Relaxed structures: Fm-3m TaC(100) on F-43m InAs(110)

8 cells of TaC(100) on 3 of InAs(110), with [011] along [001]; the film is strained by +2.5% and −3.4% in the plane and +0.3% along its normal. The learned potential PET-MAD placed the film on the substrate, for up to three pairs of terminations. DFT then relaxed up to 6 Å on each side of the interface, with the rest of the substrate held and the rest of the film rigid, and the same atoms of each slab alone.

The interface (33 As, 48 C, 33 In and 48 Ta atoms), relaxed in r2SCAN+rVV10:
162
Lattice="0 6.0877 0 -12.914 0 0 0 0 50.4" pbc="T T F"
As -10.756 1.722 7.403
As -6.452 1.722 7.403
As -2.147 1.722 7.403
In -12.911 0.433 8.136
In -8.607 0.433 8.136
In -4.302 0.433 8.136
In -10.752 3.034 9.715
In -6.447 3.034 9.715
In -2.143 3.034 9.715
As -12.905 4.554 9.837
As -8.6 4.554 9.837
As -4.296 4.554 9.837
As -10.758 1.553 11.93
As -6.453 1.553 11.93
As -2.148 1.553 11.93
In -12.911 0.021 11.989
In -8.606 0.021 11.989
In -4.301 0.021 11.989
In -10.762 3.044 14.106
In -6.457 3.044 14.106
In -2.152 3.044 14.106
As -8.609 4.566 14.106
As -4.305 4.566 14.106
As 0 4.566 14.106
In -8.609 0 16.259
In -4.305 0 16.259
In 0 0 16.259
As -10.762 1.522 16.259
As -6.457 1.522 16.259
As -2.152 1.522 16.259
In -10.762 3.044 18.411
In -6.457 3.044 18.411
In -2.152 3.044 18.411
As -8.609 4.566 18.411
As -4.305 4.566 18.411
As 0 4.566 18.411
In -8.609 0 20.563
In -4.305 0 20.563
In 0 0 20.563
As -10.762 1.522 20.563
As -6.457 1.522 20.563
As -2.152 1.522 20.563
In -10.762 3.044 22.716
In -6.457 3.044 22.716
In -2.152 3.044 22.716
As -8.609 4.566 22.716
As -4.305 4.566 22.716
As 0 4.566 22.716
In -12.888 0.011 24.849
In -8.607 0.004 24.849
In -4.328 0.011 24.849
As -2.151 1.494 24.845
As -10.751 1.533 24.877
As -6.464 1.534 24.877
In -2.15 3.062 26.944
As -12.899 4.51 26.966
As -8.607 4.544 26.966
As -4.315 4.512 26.968
In -10.742 3.012 27.07
In -6.471 3.013 27.07
In -4.269 0.184 28.885
In -0.029 0.184 28.88
As -2.148 1.641 29.144
As -10.761 1.538 29.231
As -6.45 1.541 29.232
In -8.605 5.902 29.221
C -3.776 0.26 31.731
C -0.511 0.26 31.732
C -10.201 3.342 31.84
C -7 3.342 31.841
C -3.767 3.331 31.793
C -0.52 3.331 31.793
C -10.216 0.27 31.915
C -6.984 0.269 31.916
Ta -11.761 1.805 31.894
Ta -5.439 1.805 31.895
Ta -2.143 1.823 31.88
Ta -8.599 1.806 31.998
Ta -11.816 4.834 31.985
Ta -8.601 4.839 31.95
Ta -5.385 4.834 31.985
Ta -2.144 4.85 31.975
C -2.143 4.845 34.043
Ta -10.215 0.276 34.117
Ta -6.985 0.275 34.118
Ta -3.76 0.301 34.088
Ta -0.526 0.302 34.088
C -11.825 1.798 34.064
C -8.6 1.798 34.081
C -5.375 1.798 34.064
C -2.143 1.799 34.06
Ta -10.215 3.317 34.133
Ta -6.985 3.317 34.133
Ta -3.753 3.294 34.087
Ta -0.534 3.294 34.087
C -11.838 4.841 34.061
C -8.6 4.843 34.099
C -5.362 4.842 34.062
C -3.756 0.275 36.324
C -0.53 0.275 36.324
Ta -11.833 1.802 36.28
Ta -8.602 1.803 36.288
Ta -5.366 1.802 36.28
Ta -2.144 1.795 36.269
C -3.757 3.322 36.333
C -0.53 3.321 36.332
Ta -11.83 4.842 36.285
Ta -8.6 4.847 36.31
Ta -5.373 4.842 36.285
Ta -2.143 4.833 36.261
C -10.217 0.277 36.352
C -6.984 0.278 36.352
C -10.216 3.324 36.352
C -6.985 3.323 36.353
Ta -10.214 0.274 38.554
Ta -6.985 0.274 38.554
Ta -3.757 0.274 38.554
Ta -0.528 0.274 38.554
C -11.828 1.796 38.554
C -8.6 1.796 38.554
C -5.371 1.796 38.554
C -2.143 1.796 38.554
Ta -10.214 3.318 38.554
Ta -6.985 3.318 38.554
Ta -3.757 3.318 38.554
Ta -0.528 3.318 38.554
C -11.828 4.84 38.554
C -8.6 4.84 38.554
C -5.371 4.84 38.554
C -2.143 4.84 38.554
Ta -11.828 1.796 40.728
Ta -8.599 1.796 40.728
Ta -5.371 1.796 40.728
Ta -2.142 1.796 40.728
Ta -11.828 4.84 40.728
Ta -8.599 4.84 40.728
Ta -5.371 4.84 40.728
Ta -2.142 4.84 40.728
C -10.213 0.275 40.805
C -6.984 0.275 40.805
C -3.756 0.275 40.805
C -0.527 0.275 40.805
C -10.213 3.319 40.805
C -6.984 3.319 40.805
C -3.756 3.319 40.805
C -0.527 3.319 40.805
Ta -10.211 0.279 42.867
Ta -6.982 0.279 42.867
Ta -3.753 0.279 42.867
Ta -0.525 0.279 42.867
Ta -10.211 3.323 42.867
Ta -6.982 3.323 42.867
Ta -3.753 3.323 42.867
Ta -0.525 3.323 42.867
C -11.825 1.8 43.091
C -8.597 1.8 43.091
C -5.368 1.8 43.091
C -2.14 1.8 43.091
C -11.825 4.844 43.091
C -8.597 4.844 43.091
C -5.368 4.844 43.091
C -2.14 4.844 43.091

The strained slab of Fm-3m TaC(100) alone (48 C and 48 Ta atoms), relaxed in r2SCAN+rVV10:
96
Lattice="0 6.0877 0 -12.914 0 0 0 0 25.6" pbc="T T F"
C -10.213 0.236 7.145
C -6.984 0.236 7.145
C -3.756 0.236 7.145
C -0.527 0.236 7.145
C -10.213 3.28 7.145
C -6.984 3.28 7.145
C -3.756 3.28 7.145
C -0.527 3.28 7.145
Ta -11.827 1.758 7.354
Ta -8.598 1.758 7.354
Ta -5.37 1.758 7.354
Ta -2.141 1.758 7.354
Ta -11.827 4.802 7.354
Ta -8.598 4.802 7.354
Ta -5.37 4.802 7.354
Ta -2.141 4.802 7.354
C -11.827 1.758 9.426
C -8.599 1.758 9.426
C -5.37 1.758 9.426
C -2.142 1.758 9.426
C -11.827 4.802 9.426
C -8.599 4.802 9.426
C -5.37 4.802 9.426
C -2.142 4.802 9.426
Ta -10.213 0.236 9.483
Ta -6.984 0.236 9.483
Ta -3.756 0.236 9.483
Ta -0.527 0.236 9.483
Ta -10.213 3.28 9.483
Ta -6.984 3.28 9.483
Ta -3.756 3.28 9.483
Ta -0.527 3.28 9.483
Ta -11.827 1.761 11.641
Ta -8.599 1.761 11.641
Ta -5.37 1.761 11.641
Ta -2.142 1.761 11.641
Ta -11.827 4.804 11.641
Ta -8.599 4.804 11.641
Ta -5.37 4.804 11.641
Ta -2.142 4.804 11.641
C -10.213 0.239 11.699
C -6.984 0.239 11.699
C -3.756 0.239 11.699
C -0.527 0.239 11.699
C -10.213 3.282 11.699
C -6.984 3.282 11.699
C -3.756 3.282 11.699
C -0.527 3.282 11.699
Ta -10.213 0.236 13.91
Ta -6.984 0.236 13.91
Ta -3.756 0.236 13.91
Ta -0.527 0.236 13.91
C -11.827 1.758 13.91
C -8.598 1.758 13.91
C -5.37 1.758 13.91
C -2.141 1.758 13.91
Ta -10.213 3.28 13.91
Ta -6.984 3.28 13.91
Ta -3.756 3.28 13.91
Ta -0.527 3.28 13.91
C -11.827 4.802 13.91
C -8.598 4.802 13.91
C -5.37 4.802 13.91
C -2.141 4.802 13.91
Ta -11.827 1.759 16.084
Ta -8.598 1.759 16.084
Ta -5.37 1.759 16.084
Ta -2.141 1.759 16.084
Ta -11.827 4.803 16.084
Ta -8.598 4.803 16.084
Ta -5.37 4.803 16.084
Ta -2.141 4.803 16.084
C -10.212 0.237 16.161
C -6.983 0.237 16.161
C -3.755 0.237 16.161
C -0.526 0.237 16.161
C -10.212 3.281 16.161
C -6.983 3.281 16.161
C -3.755 3.281 16.161
C -0.526 3.281 16.161
Ta -10.209 0.241 18.223
Ta -6.981 0.241 18.223
Ta -3.752 0.241 18.223
Ta -0.524 0.241 18.223
Ta -10.209 3.285 18.223
Ta -6.981 3.285 18.223
Ta -3.752 3.285 18.223
Ta -0.524 3.285 18.223
C -11.824 1.763 18.447
C -8.596 1.763 18.447
C -5.367 1.763 18.447
C -2.139 1.763 18.447
C -11.824 4.807 18.447
C -8.596 4.807 18.447
C -5.367 4.807 18.447
C -2.139 4.807 18.447
